Relaxed structures: amorphous SiO2/HfO2 with an oxide layer of 75% Ag and 25% Ge

Each slab has the added oxide between SiO2 below and HfO2 above. Learned potentials melted, quenched and relaxed it. DFT then relaxed only its middle, for up to 12 steps.

A slab (Ag6Ge2Hf24O103Si24), relaxed in r2SCAN:
159
Lattice="10.5 0 0 0 10.5 0 0 0 29" pbc="T T F"
O 0.125 0.099 5.364
O 0.422 7.996 5.422
O 2.744 9.601 5.571
O 8.546 9.056 5.668
O 8.246 1.367 5.789
Si 1.164 9.407 5.83
O 8.871 6.288 5.932
O 7.656 3.997 5.973
Si 9.131 0.048 6.071
Si 9.46 7.758 6.152
O 4.395 0.877 6.521
O 6.388 6.367 6.508
O 4.925 8.612 6.586
Si 7.702 5.45 6.707
Si 7.792 2.586 6.778
Si 3.871 9.848 6.756
O 3.899 6.18 7.229
O 3.931 3.467 7.332
Si 5.206 7.167 7.269
O 6.352 2.299 7.432
O 1.158 9.436 7.442
Si 4.771 2.083 7.564
O 9.299 10.493 7.701
O 9.624 7.905 7.787
O 8.867 2.793 7.99
Si 3.706 4.853 8.164
Si 10.282 9.322 8.248
O 7.91 5.144 8.313
O 3.472 9.816 8.344
O 5.641 7.363 8.834
O 2.251 5.004 8.863
O 4.45 1.598 9.077
Si 8.786 3.986 9.101
O 0.64 2.195 9.304
O 10.257 4.601 9.41
O 4.761 5.081 9.413
Si 4.456 0.006 9.525
Si 1.158 3.829 9.555
O 0.234 9.89 9.713
O 6.094 10.351 9.813
Si 5.162 6.521 10.12
Si 10.417 0.929 10.204
O 8.771 0.779 10.345
O 8.083 3.511 10.448
O 3.819 7.248 10.706
O 3.64 10.016 10.823
Si 7.309 0.253 10.897
O 1.754 3.615 11.07
Ag 3.911 3.127 11.161
O 6.364 6.843 11.178
O 5.702 3.991 11.602
Si 3.642 8.578 11.649
O 0.627 1.237 11.659
Si 7.052 3.226 11.704
O 6.836 1.544 11.793
O 7.473 9.348 11.757
Si 6.517 8.091 12.224
Si 1.133 2.664 12.283
O 5.045 8.713 12.482
O 2.358 8.452 12.58
O 10.412 3.527 12.795
O 7.731 3.767 13.077
O 2.29 2.508 13.393
O 6.988 7.432 13.64
Ag 2.578 10.122 13.856
Ge 9.134 3.304 13.962
Ag 6.512 1.208 14.479
O 8.823 1.695 14.46
Ag 2.516 7.233 14.459
O 5.708 5.188 14.667
Si 6.04 6.757 14.81
O 3.803 1.051 14.903
Si 2.913 2.389 14.926
O 9.627 4.514 15.129
O 4.761 7.595 15.188
O 3.862 3.628 15.337
O 9.758 7.151 15.44
Ag 4.681 9.668 15.648
Ag 10.046 0.803 15.885
Si 5.283 4.173 15.853
Si 10.391 5.678 15.912
O 1.699 2.437 15.994
O 1.487 5.99 15.955
O 6.351 2.977 16.116
O 7.151 6.652 16.058
Ge 8.392 7.942 16.116
O 7.678 9.498 16.08
O 5.222 4.92 17.351
O 10.264 5.3 17.509
O 5.766 0.791 17.799
O 0.5 0.723 17.851
O 3.025 0.802 17.948
O 8.285 0.971 17.923
O 8.377 7.794 17.918
O 2.999 7.978 17.934
O 0.503 8.056 17.903
Hf 1.802 2.465 18.002
Hf 6.984 2.529 18.005
O 2.57 4.391 18.036
O 7.868 4.402 18.038
O 5.836 7.997 17.984
Hf 1.667 6.299 18.093
Hf 6.836 6.187 18.199
Hf 6.967 9.716 18.198
Hf 1.715 9.636 18.382
O 0.178 2.857 19.166
O 5.45 2.825 19.291
Hf 4.146 4.467 19.348
Hf 4.418 0.936 19.403
Hf 9.618 0.978 19.428
Hf 9.455 4.525 19.355
Hf 4.388 7.941 19.426
Hf 9.711 7.913 19.493
O 5.455 6.075 19.635
O 0.3 6.163 19.704
O 5.515 9.717 19.724
O 2.982 2.617 19.833
O 2.97 6.22 19.822
O 0.294 9.701 19.831
O 8.255 9.674 19.81
O 8.25 2.652 19.878
O 8.195 6.236 19.858
O 3.015 9.665 19.92
O 4.121 0.936 21.526
O 9.373 0.938 21.538
O 4.121 4.443 21.531
O 9.372 4.44 21.539
O 4.12 7.936 21.528
O 9.373 7.934 21.538
O 1.594 0.936 21.724
O 6.846 0.937 21.727
O 1.591 4.44 21.718
O 6.847 4.438 21.728
O 1.591 7.934 21.724
O 6.845 7.938 21.73
Hf 2.71 2.689 22.006
Hf 7.963 2.687 22.018
Hf 2.711 6.188 22.01
Hf 7.963 6.189 22.022
Hf 2.709 9.685 22.008
Hf 7.961 9.688 22.02
Hf 0.128 0.936 23.119
Hf 5.371 0.936 23.112
Hf 0.129 4.437 23.119
Hf 5.375 4.438 23.115
Hf 0.126 7.935 23.122
Hf 5.371 7.937 23.116
O 1.276 2.69 23.535
O 4.078 2.688 23.48
O 6.52 2.687 23.539
O 9.333 2.687 23.492
O 1.275 6.183 23.542
O 4.077 6.196 23.489
O 6.519 6.186 23.544
O 9.33 6.193 23.498
O 1.276 9.684 23.541
O 4.078 9.689 23.481
O 6.52 9.688 23.544
O 9.334 9.689 23.491

A slab (Ag6Ge2Hf24O103Si24), relaxed in r2SCAN:
159
Lattice="10.5 0 0 0 10.5 0 0 0 29" pbc="T T F"
O 7.008 1.477 5.48
O 7.602 4.289 5.513
O 7.91 9.407 5.565
O 3.692 1.853 5.68
O 8.846 6.849 5.738
O 3.615 4.779 5.781
O 2.352 7.379 5.856
O 5.194 10.15 5.884
O 0.074 8.82 6.088
Si 6.789 10.482 6.124
Si 7.038 2.917 6.25
O 2.514 9.981 6.182
Si 9.007 8.393 6.291
Si 3.836 0.393 6.434
Si 3.943 3.288 6.435
Si 7.943 5.652 6.385
Si 2.973 6.073 6.603
Si 1.629 8.667 6.576
O 6.534 6.389 6.697
O 5.534 3.272 6.79
O 8.116 2.613 7.416
O 1.665 5.462 7.354
O 4.109 6.675 7.609
O 2.869 3.189 7.664
O 8.678 5.124 7.749
O 6.96 10.434 7.745
O 8.649 8.45 7.889
O 3.984 0.674 8.039
O 0.127 3.354 7.968
Si 5.672 6.67 8.029
Si 1.584 4.051 8.132
O 1.655 8.47 8.203
Si 9.042 3.619 8.264
O 6.181 8.06 8.724
Si 7.398 9.168 8.665
O 5.913 5.393 8.997
Si 3.9 0.439 9.613
O 1.667 4.327 9.748
Si 1.589 8.921 9.75
O 8.685 3.439 9.796
O 2.973 9.707 10.001
O 3.106 1.761 10.082
O 8.009 9.628 10.085
O 0.211 9.694 10.095
O 5.314 0.354 10.474
Si 5.309 5.165 10.509
O 1.763 7.595 10.627
O 4.801 3.641 10.713
O 3.998 6.1 10.767
Si 9.352 10.064 10.942
O 9.327 1.2 11.091
Si 9.088 2.779 11.203
Si 3.671 2.645 11.271
Si 1.327 4.208 11.327
O 6.503 5.426 11.575
Si 2.694 6.696 11.559
O 10.414 3.564 11.7
O 2.422 3.26 12.041
Si 5.36 0.37 12.139
O 1.601 5.607 12.062
O 7.906 3.179 12.209
O 4.298 1.658 12.399
O 9.277 9.398 12.391
O 4.749 9.473 12.618
Si 7.205 4.544 12.789
O 3.309 7.383 12.891
Ag 8.805 7.431 12.956
O 2.086 9.788 12.977
O 6.434 0.92 13.207
Si 3.365 8.979 13.361
O 8.285 5.467 13.543
O 6.019 4.007 13.737
Ag 4.951 6.175 14.048
Ag 0.131 9.99 14.077
Hf 5.051 2.299 14.364
Ag 8.383 1.274 14.491
Ag 1.469 2.21 14.483
O 3.545 3.707 14.613
Ag 9.339 4.072 14.848
O 3.465 1.115 14.977
O 3.688 8.865 14.977
O 10.119 2.219 15.666
Ge 2.988 10.202 15.877
O 6.059 1.965 15.968
Ge 3.306 4.568 16.084
O 1.262 9.907 16.124
O 4.536 5.795 16.285
O 1.664 5.032 16.367
O 3.863 3.494 17.45
O 7.365 7.097 17.424
O 3.724 0.024 17.458
O 9.3 0.338 17.621
O 9.449 4.122 17.635
O 1.872 7.564 17.582
Hf 10.411 2.188 17.684
O 9.932 7.421 17.737
Hf 5.593 2.226 17.847
O 6.554 4.022 17.761
Hf 5.884 5.957 17.86
Hf 0.519 5.662 17.952
O 4.932 7.913 17.989
Hf 0.508 9.197 17.959
O 6.228 0.148 18.057
O 1.239 0.813 18.39
O 1.305 3.482 18.541
Si 5.67 9.225 18.629
Hf 8.417 7.336 19.127
Hf 3.1 7.492 19.094
Hf 8.138 0.356 19.209
Hf 8.138 3.989 19.194
Hf 2.915 0.407 19.257
O 7.049 2.155 19.281
Hf 3.014 4.044 19.261
O 1.929 5.803 19.385
O 4.399 5.686 19.461
O 7.048 8.927 19.462
O 1.904 9.142 19.491
O 4.123 2.159 19.578
O 9.495 2.167 19.586
O 7.125 5.743 19.56
O 9.604 9.211 19.638
O 9.682 5.66 19.671
O 4.454 9.428 19.736
O 8.455 0.436 21.329
O 3.205 0.453 21.33
O 3.205 3.947 21.323
O 8.455 3.937 21.324
O 8.455 7.44 21.328
O 3.205 7.455 21.327
O 0.484 0.446 21.526
O 5.734 0.444 21.523
O 0.484 3.944 21.525
O 5.734 3.944 21.519
O 0.482 7.449 21.527
O 5.734 7.447 21.521
Hf 4.619 2.195 21.808
Hf 9.87 2.193 21.811
Hf 4.622 5.696 21.805
Hf 9.872 5.693 21.81
Hf 4.618 9.196 21.812
Hf 9.868 9.196 21.814
Hf 1.955 0.449 22.917
Hf 7.204 0.439 22.914
Hf 1.96 3.947 22.912
Hf 7.207 3.939 22.909
Hf 1.957 7.45 22.914
Hf 7.205 7.44 22.912
O 0.809 2.199 23.341
O 3.252 2.202 23.285
O 6.058 2.192 23.336
O 8.499 2.188 23.282
O 0.815 5.698 23.336
O 3.255 5.699 23.278
O 6.061 5.693 23.333
O 8.504 5.684 23.282
O 0.807 9.201 23.343
O 3.25 9.2 23.287
O 6.057 9.192 23.34
O 8.499 9.185 23.288

A slab (Ag6Ge2Hf24O103Si24), relaxed in r2SCAN:
159
Lattice="10.5 0 0 0 10.5 0 0 0 29" pbc="T T F"
O 0.666 5.363 5.49
O 9.705 2.914 5.572
O 4.953 0.424 5.931
O 2.442 7.147 5.86
O 10.183 0.298 5.999
O 7.594 1.298 6.01
O 0.193 8.203 6.096
O 2.316 9.972 6.097
Si 9.18 1.547 6.349
Si 10.303 4.247 6.306
O 4.221 5.457 6.338
Si 0.956 6.766 6.314
O 5.508 2.968 6.466
Si 6.073 1.426 6.613
O 6.653 5.391 6.604
O 4.506 8.368 6.559
Si 0.749 9.684 6.562
Si 3.874 9.891 6.633
O 9.153 5.271 6.764
Si 3.725 6.947 6.796
Si 5.353 4.503 6.983
O 0.578 3.699 7.627
Si 7.882 5.614 7.609
O 9.308 1.839 7.947
O 0.909 6.389 7.913
O 6.154 0.969 8.178
O 0.769 9.697 8.196
O 3.804 10.355 8.198
O 7.91 7.113 8.26
O 3.369 6.848 8.392
O 5.13 4.514 8.604
Si 10.492 2.656 8.723
O 7.689 4.542 8.83
Si 4.909 0.551 9.147
O 1.204 1.643 9.1
Si 2.011 6.292 9.098
Ag 8.241 0.224 9.373
Si 1.141 0.076 9.52
O 4.457 2.077 9.571
O 1.811 4.875 9.784
Si 7.757 7.624 9.83
O 7.031 9.021 9.909
Si 4.833 3.595 9.984
O 9.835 3.083 10.067
O 1.747 7.515 10.122
Si 7.462 4.77 10.475
O 10.392 10.182 10.474
O 2.397 10.39 10.482
O 7.079 6.341 10.609
O 9.224 7.792 10.575
O 4.923 10.264 10.575
O 6.236 3.748 10.795
O 3.68 3.98 11.106
Si 2.203 4.623 11.355
Si 9.945 8.931 11.444
Si 3.577 10.096 11.533
O 8.638 4.454 11.593
Si 9.872 3.373 11.659
Si 2.051 7.586 11.71
O 0.916 3.839 11.995
O 2.346 6.051 12.096
O 3.306 8.572 12.053
Ag 6.777 0.108 12.183
O 0.665 8.231 12.267
O 9.516 2.007 12.447
O 9.008 9.799 12.473
O 3.757 0.645 12.728
Si 9.722 0.597 13.299
O 0.72 0.211 13.607
O 5.987 1.643 13.831
Si 4.438 1.274 14.1
O 5.676 4.506 14.219
O 8.723 0.743 14.557
O 3.621 2.634 14.551
O 3.033 5.682 14.575
O 8.701 4.316 14.718
Ge 4.082 4.361 14.908
Ag 0.817 8.851 14.889
Hf 7.066 3.3 14.979
O 4.157 0.091 15.23
Ag 1.579 1.4 15.311
O 6.455 9.474 15.265
O 0.697 6.655 15.375
Ge 7.74 0.04 15.823
Ag 6.59 6.474 15.944
Hf 10.04 5.109 16.037
O 0.388 3.259 16.072
Si 5.019 9.489 16.099
O 7.129 1.594 16.323
O 4.575 7.923 16.328
Hf 2.602 6.576 16.419
O 4.021 4.714 16.636
O 6.618 4.013 16.742
O 8.659 6.347 17.008
O 8.47 9.617 17.075
O 1.986 8.441 17.209
O 1.364 5.291 17.367
Ag 10.191 8.008 17.365
O 1.147 0.765 17.488
O 5.173 9.939 17.663
O 9.056 3.989 17.824
Hf 0.275 2.538 17.897
Hf 7.435 2.601 18.142
O 9.162 1.435 18.278
O 5.232 2.524 18.262
Hf 4.94 4.589 18.433
O 3.556 6.42 18.45
O 6.253 6.27 18.538
Hf 5.081 7.925 18.72
Hf 1.796 9.854 18.704
Hf 8.396 5.642 18.876
Hf 8.482 10.13 19.045
O 3.012 0.851 19.252
Hf 4.904 0.914 19.294
O 6.992 0.948 19.328
Hf 1.631 5.484 19.331
O 10.238 6.22 19.331
O 10.397 9.424 19.445
O 0.512 3.702 19.47
O 3.324 4.107 19.523
O 6.963 4.059 19.479
O 6.898 8.808 19.455
O 3.513 8.867 19.523
O 1.648 2.184 21.12
O 5.151 2.181 21.116
O 8.65 2.185 21.115
O 1.657 7.434 21.102
O 5.151 7.433 21.113
O 8.65 7.435 21.106
O 1.656 4.709 21.305
O 5.154 4.709 21.306
O 8.654 4.712 21.303
O 1.654 9.964 21.299
O 5.155 9.96 21.312
O 8.652 9.963 21.306
Hf 3.404 3.593 21.599
Hf 6.904 3.595 21.595
Hf 10.403 3.597 21.6
Hf 3.403 8.846 21.591
Hf 6.904 8.847 21.596
Hf 10.403 8.85 21.585
Hf 1.653 0.929 22.7
Hf 5.154 0.932 22.701
Hf 8.654 0.934 22.699
Hf 1.657 6.186 22.689
Hf 5.155 6.18 22.696
Hf 8.655 6.185 22.691
O 3.403 2.226 23.075
O 6.901 2.226 23.07
O 10.397 2.229 23.077
O 3.406 5.035 23.121
O 6.905 5.034 23.119
O 10.405 5.04 23.119
O 3.398 7.478 23.066
O 6.907 7.475 23.069
O 10.405 7.48 23.056
O 3.4 10.283 23.12
O 6.906 10.284 23.127
O 10.406 10.285 23.117

A slab (Ag6Ge2Hf24O103Si24), relaxed in r2SCAN:
159
Lattice="10.5 0 0 0 10.5 0 0 0 29" pbc="T T F"
O 9.567 7.525 5.309
O 6.724 8.22 5.288
O 1.742 6.793 5.765
O 4.538 7.1 5.809
Si 8.147 7.855 6.077
Si 5.357 8.448 6.226
Si 0.199 6.823 6.287
O 7.968 3.675 6.458
O 10.166 5.298 6.537
Si 3.17 6.574 6.537
O 4.016 9.436 6.568
O 5.403 3.307 6.738
O 6.979 1.038 6.75
O 3.407 5.007 6.789
O 7.877 6.436 6.922
O 8.493 9.266 6.859
Si 6.842 2.643 7.086
Si 8.683 5.002 7.143
O 6.141 8.973 7.583
Si 7.304 10.127 7.571
Si 4.506 4.257 7.704
O 0.11 7.643 7.689
O 3.148 7.397 7.942
Si 3.329 9.028 8.017
O 1.824 9.548 8.266
O 5.345 5.358 8.618
O 6.963 2.756 8.696
O 3.683 3.305 8.716
O 8.854 4.557 8.717
Si 0.592 8.653 8.853
O 7.638 0.006 9.097
O 9.391 1.949 9.343
O 4.172 9.455 9.332
O 10.077 9.801 9.336
Si 8.336 3.202 9.447
Si 9.078 0.416 9.834
O 0.86 7.694 10.105
Si 5.128 5.784 10.225
Si 3.249 3.387 10.295
O 1.728 3.949 10.481
O 4.381 7.217 10.642
O 6.622 5.952 10.795
Si 4.393 8.855 10.82
O 3.39 1.871 10.925
O 7.778 3.326 10.942
O 4.293 4.536 10.883
Ag 6.248 1.309 11.123
O 8.933 7.115 11.233
O 9.177 0.287 11.453
Si 0.022 7.363 11.451
O 5.778 9.335 11.597
O 3.227 9.635 11.655
Si 0.953 4.373 11.867
O 10.058 3.578 12.046
O 0.684 5.986 11.969
Si 7.653 6.407 11.961
O 1.267 0.672 12.076
Si 2.902 0.737 12.075
Si 8.465 3.561 12.441
O 0.197 8.707 12.368
Si 10.42 10.345 12.477
O 8.104 5.117 12.811
O 1.98 3.938 13.001
O 6.935 7.437 12.962
Si 6.255 8.886 13.153
O 3.675 1.102 13.415
O 7.878 2.435 13.377
Ag 5.728 1.903 13.691
Ag 2.466 7.836 13.783
O 7.265 9.885 13.869
O 10.051 0.146 13.996
O 4.883 8.748 14.015
Si 2.065 4.342 14.571
O 1.741 5.896 14.755
O 3.645 4.062 14.863
Ag 0.159 7.179 15.21
O 1.188 3.323 15.383
O 6.723 3.976 15.368
Hf 8.525 10.439 15.354
O 5.119 6.734 15.538
Ag 3.37 1.453 15.605
Si 4.764 8.305 15.62
Ag 1.272 10.12 15.564
Hf 5.055 4.851 15.89
O 9.454 8.802 15.903
O 6.883 1.343 16.017
O 9.283 2.027 15.982
O 3.248 8.619 16.124
Ge 7.767 2.905 16.252
O 5.845 9.165 16.455
Hf 0.416 2.72 17.146
O 1.784 1.399 17.368
Hf 6.1 0.326 17.64
O 4.571 1.514 17.559
O 8.221 3.867 17.639
O 7.762 7.409 17.571
O 8.307 10.333 17.588
O 0.826 7.082 17.746
O 4.745 4.472 17.763
O 0.986 9.518 17.803
O 1.058 4.35 17.897
Hf 9.656 8.312 17.996
Hf 2.54 8.139 18.106
O 4.65 7.445 18.155
Ge 6.369 7.854 18.49
O 10.186 1.594 18.983
O 6.7 1.513 19.155
Hf 1.5 0.467 19.269
Hf 4.561 2.593 19.272
Hf 8.055 5.13 19.309
Hf 0.785 5.612 19.299
O 9.476 6.626 19.261
O 6.394 9.407 19.306
Hf 8.532 0.638 19.448
Hf 4.498 5.685 19.422
O 2.651 6.558 19.411
O 6.445 6.525 19.664
O 2.704 9.309 19.7
O 9.674 9.424 19.747
O 3.021 1.524 19.813
O 3.244 4.071 19.817
O 6.18 4.035 19.85
O 9.758 4.207 19.88
O 1.1 0.077 21.445
O 4.611 0.078 21.443
O 8.105 0.084 21.443
O 1.108 5.326 21.438
O 4.603 5.329 21.44
O 8.104 5.332 21.437
O 1.105 2.797 21.634
O 4.604 2.799 21.63
O 8.104 2.804 21.638
O 1.103 8.049 21.635
O 4.604 8.051 21.639
O 8.103 8.054 21.634
Hf 2.855 3.915 21.921
Hf 6.354 3.918 21.92
Hf 9.856 3.916 21.921
Hf 2.853 9.163 21.926
Hf 6.354 9.169 21.927
Hf 9.853 9.169 21.927
Hf 1.104 1.33 23.028
Hf 4.605 1.332 23.025
Hf 8.104 1.331 23.029
Hf 1.103 6.577 23.024
Hf 4.603 6.578 23.026
Hf 8.103 6.582 23.022
O 2.856 0.035 23.395
O 6.358 0.037 23.403
O 9.851 0.036 23.404
O 6.352 2.48 23.449
O 2.854 5.282 23.396
O 6.353 5.286 23.395
O 9.856 5.285 23.392
O 2.855 2.477 23.451
O 9.855 2.479 23.452
O 2.851 7.725 23.454
O 6.354 7.727 23.452
O 9.852 7.726 23.451

A slab (Ag6Ge2Hf24O103Si24), relaxed in r2SCAN:
159
Lattice="10.5 0 0 0 10.5 0 0 0 29" pbc="T T F"
O 8.241 4.316 5.392
O 5.349 4.508 5.524
O 0.232 5.026 5.511
O 10.277 2.437 5.913
O 2.716 5.594 5.925
O 0.695 7.567 5.982
Si 9.689 3.949 6.097
Si 6.854 4.629 6.207
O 0.072 10.287 6.16
Si 1.188 6.043 6.329
O 2.595 9.152 6.34
O 8.18 1.117 6.354
Si 3.985 4.705 6.45
O 5.634 1.477 6.573
Si 0.996 9.025 6.648
Si 9.772 1.103 6.712
O 3.477 3.138 6.689
O 6.851 6.189 6.716
O 5.046 8.304 7.153
Si 7.044 1.832 7.269
Si 4.295 1.884 7.386
O 6.988 3.467 7.358
Si 3.743 9.258 7.49
O 3.729 0.395 7.703
O 9.613 4.097 7.725
O 4.532 5.652 7.7
Si 5.669 6.847 7.656
O 0.929 5.877 7.94
O 0.747 9.041 8.259
O 9.845 1.242 8.363
O 7.288 1.22 8.765
O 4.702 2.615 8.77
Si 10.188 5.199 8.763
O 8.313 9.097 8.828
O 3.22 8.6 8.883
O 8.946 6.193 9.047
O 6.398 7.083 9.081
Si 8.657 0.249 9.186
Si 7.975 7.544 9.412
Si 1.769 9.121 9.538
Ag 7.568 3.585 9.917
O 2.001 0.126 10.09
O 0.187 4.407 10.058
O 2.74 3.667 10.153
Si 4.182 2.924 10.271
O 9.051 0.199 10.719
O 1.008 8.344 10.716
O 4.127 1.454 10.93
Si 1.575 4.507 10.908
O 8.02 7.557 11.008
O 5.188 3.894 11.132
O 1.892 6.066 11.053
Si 2.86 0.538 11.42
O 8.638 2.377 11.839
Ag 5.789 9.688 11.846
O 8.221 4.953 11.933
Si 1.09 7.222 11.889
O 3.429 9.715 12.112
Si 8.467 6.565 12.222
Si 8.807 0.747 12.28
O 2.016 1.531 12.342
O 1.371 3.979 12.4
O 10.075 6.787 12.36
O 7.375 0.263 12.79
Si 8.141 3.556 12.84
Si 5.192 4.032 12.817
Si 2.248 2.869 13.204
O 6.581 3.319 13.241
O 1.933 7.615 13.175
O 4.884 8.049 13.171
O 9.945 0.39 13.344
O 3.831 3.272 13.268
O 5.218 5.513 13.433
O 7.422 6.955 13.39
Ge 3.187 8.784 13.738
Si 5.822 6.969 13.937
O 9.083 3.559 14.094
O 2.151 10.124 14.356
O 1.57 2.776 14.63
Ag 6.771 0.129 14.806
Ge 10.446 3.248 15.15
Hf 0.424 10.336 15.17
O 3.485 8.146 15.343
O 5.999 7.307 15.503
Ag 8.078 8.215 15.509
Ag 1.764 6.576 15.653
O 10.236 8.552 15.681
O 0.064 4.828 15.799
O 10.128 1.691 15.884
O 5.929 10.316 16.667
Hf 4.764 8.466 16.939
Ag 4.633 4.782 17.116
O 3.268 2.612 17.302
O 5.953 2.917 17.326
O 0.814 10.315 17.269
O 8.69 3.212 17.55
O 8.677 6.735 17.475
O 3.581 10.038 17.494
O 3.782 6.812 17.554
O 8.824 10.169 17.621
Hf 4.787 1.316 17.674
Hf 9.847 4.976 17.746
Hf 10.074 8.42 17.816
O 0.771 6.445 17.914
Hf 10.059 1.524 18.023
O 0.626 3.457 18.15
O 6.301 8.318 18.485
Hf 7.197 3.125 18.889
Hf 2.366 3.021 19.006
O 6.343 4.996 18.969
Hf 2.238 10.144 19.007
Hf 7.404 10.058 19.012
O 6.226 1.188 19.132
Hf 7.391 6.627 19.084
Hf 2.454 6.805 19.051
O 1.034 8.524 19.159
O 1.062 1.318 19.322
O 3.614 1.346 19.497
O 8.707 1.417 19.512
O 3.112 4.89 19.482
O 8.872 5.039 19.532
O 8.749 8.401 19.512
O 3.523 8.466 19.581
O 2.326 3.161 21.166
O 7.576 3.155 21.166
O 2.325 6.656 21.165
O 7.575 6.658 21.165
O 2.324 10.155 21.164
O 7.574 10.157 21.167
O 4.854 3.156 21.363
O 10.106 3.156 21.362
O 4.854 6.658 21.361
O 10.104 6.652 21.362
O 4.855 10.157 21.362
O 10.102 10.155 21.362
Hf 3.743 1.406 21.646
Hf 8.991 1.406 21.648
Hf 3.74 4.907 21.649
Hf 8.991 4.903 21.649
Hf 3.74 8.407 21.648
Hf 8.99 8.403 21.648
Hf 1.077 10.154 22.749
Hf 1.078 3.155 22.752
Hf 6.328 3.156 22.753
Hf 1.078 6.653 22.752
Hf 6.326 6.656 22.751
Hf 6.328 10.156 22.753
O 2.374 1.407 23.117
O 7.625 1.409 23.124
O 2.374 4.909 23.124
O 7.622 4.907 23.12
O 2.375 8.406 23.122
O 7.626 8.406 23.124
O 5.182 1.405 23.177
O 10.433 1.406 23.175
O 5.181 4.907 23.176
O 10.431 4.904 23.178
O 5.183 8.408 23.175
O 10.434 8.404 23.172

A slab (Ag6Ge2Hf24O103Si24), relaxed in r2SCAN:
159
Lattice="10.5 0 0 0 10.5 0 0 0 29" pbc="T T F"
O 6.974 1.133 5.403
O 1.548 0.157 5.627
O 4.211 0.313 5.584
O 9.504 0.503 5.593
O 8.792 3.213 5.593
Si 8.408 1.641 5.992
O 10.424 8.464 6.121
O 9.564 5.928 6.241
Si 5.689 0.572 6.254
Si 2.854 0.858 6.299
Si 0.152 10.073 6.286
O 3.076 2.492 6.374
Si 8.686 4.574 6.538
O 7.142 5.053 6.52
O 6.045 9.573 6.748
Si 9.586 7.378 7.018
O 4.683 4.481 7.136
O 8.088 7.968 7.117
Ag 1.68 4.387 7.218
O 5.433 1.809 7.29
Si 4.251 2.934 7.436
O 8.391 1.663 7.626
Si 5.97 5.375 7.583
O 5.741 6.997 7.662
Si 6.633 8.383 7.661
O 2.651 0.529 7.909
O 0.215 10.229 7.922
O 0.504 2.255 7.964
O 9.149 4.119 8.032
Si 9.465 2.589 8.428
Si 1.196 0.878 8.543
O 1.956 5.909 8.592
O 10.138 7.206 8.551
O 3.826 2.789 8.975
O 6.43 4.784 9.019
O 6.766 9.087 9.103
Si 0.778 6.463 9.485
O 1.19 0.799 10.108
O 9.643 2.753 10.053
O 10.396 5.342 10.325
Si 3.273 3.13 10.436
O 6.226 2.512 10.48
O 1.747 3.586 10.455
Si 6.054 4.131 10.481
O 1.388 7.482 10.612
Si 6.639 9.581 10.628
Si 0.164 3.84 10.828
O 4.395 4.253 10.854
O 5.24 10.411 10.886
O 7.473 0.432 11.205
O 3.345 1.725 11.247
Si 2.085 0.678 11.467
Si 5.987 1.265 11.494
O 6.822 4.877 11.647
O 7.002 8.351 11.584
O 2.52 9.647 11.593
Si 1.928 8.18 11.954
O 0.026 3.676 12.419
Ag 4.858 5.762 12.441
O 3.244 7.476 12.635
Ag 8.975 0.782 12.73
O 1.169 1.104 12.677
O 5.521 1.739 12.964
O 0.708 8.248 13.016
Si 7.193 8.303 13.216
Ag 8.011 4.719 13.386
O 8.647 7.607 13.511
O 5.91 7.413 13.742
O 3.105 2.734 13.919
Hf 1.038 2.754 13.91
O 7.163 9.775 13.879
Si 4.681 2.482 14.229
Ge 4.114 7.776 14.223
Si 10.097 8.031 14.183
O 5.499 3.945 14.326
O 9.916 1.618 14.486
O 3.757 6.097 14.716
O 9.944 9.46 14.922
O 0.704 4.242 15.147
O 0.076 6.826 15.151
Ag 4.158 10.004 15.216
O 8.627 4.939 15.313
Si 9.901 0.437 15.624
O 4.812 1.527 15.572
Ge 4.913 5.085 15.616
Si 10.126 5.314 15.716
Ag 6.748 9.369 15.883
O 8.513 0.594 16.461
O 0.749 0.755 16.458
O 4.296 3.887 16.634
O 5.667 6.292 16.602
O 10.355 5.45 17.338
Hf 4.589 2.218 17.709
O 6.534 3.261 17.735
O 10.203 8.346 17.692
O 6.062 8.623 17.683
O 2.896 5.916 17.83
O 2.807 8.376 17.758
O 9.825 2.739 17.934
O 2.578 3.101 17.882
Hf 7.946 1.823 18.04
Hf 1.127 6.987 18.075
Hf 4.552 7.178 18.054
Hf 1.168 1.763 18.169
O 3.219 0.712 18.27
O 6.047 0.832 18.352
O 8.36 0.223 19.185
O 8.173 5.46 19.216
Hf 9.84 4.372 19.255
Hf 2.855 4.475 19.305
Hf 9.796 9.306 19.325
Hf 2.709 9.619 19.321
Hf 6.545 9.603 19.332
O 0.891 0.178 19.354
Hf 6.512 4.469 19.37
O 4.869 5.722 19.397
O 1.026 5.568 19.548
O 4.57 3.111 19.663
O 8.066 2.968 19.831
O 1.151 8.188 19.816
O 8.063 8.311 19.838
O 4.591 8.59 19.754
O 1.089 3.046 19.854
O 2.846 4.22 21.455
O 6.358 4.218 21.458
O 9.854 4.22 21.458
O 2.85 9.468 21.45
O 6.358 9.468 21.452
O 9.853 9.469 21.451
O 6.354 1.69 21.648
O 6.351 6.939 21.647
O 2.849 1.691 21.65
O 9.851 1.692 21.653
O 2.853 6.94 21.651
O 9.85 6.939 21.651
Hf 1.1 2.807 21.942
Hf 4.601 2.805 21.934
Hf 8.103 2.809 21.94
Hf 1.1 8.054 21.933
Hf 4.602 8.055 21.935
Hf 8.101 8.056 21.933
Hf 2.85 0.216 23.037
Hf 6.353 0.219 23.037
Hf 9.851 0.216 23.038
Hf 2.85 5.468 23.042
Hf 6.351 5.471 23.041
Hf 9.85 5.469 23.044
O 1.103 4.173 23.418
O 4.598 4.173 23.406
O 8.106 4.174 23.417
O 1.103 9.419 23.407
O 4.602 9.423 23.406
O 8.104 9.423 23.408
O 1.1 1.362 23.468
O 4.602 1.364 23.46
O 8.101 1.366 23.467
O 1.1 6.616 23.465
O 4.603 6.616 23.468
O 8.097 6.617 23.465
